Relaxed crystal structures

BaTiV2O8 (P-3m1), relaxed in r2SCAN:
{"group": "P-3m1", "cell": {"a": 5.505, "c": 7.115}, "sites": [["Ba", "1a", 0, 0, 0], ["Ti", "1b", 0, 0, 0.5], ["V", "2d", "1/3", "2/3", 0.2603], ["O", "2d", "1/3", "2/3", 0.029], ["O", "6i", 0.1607, 0.8393, 0.3331]]}
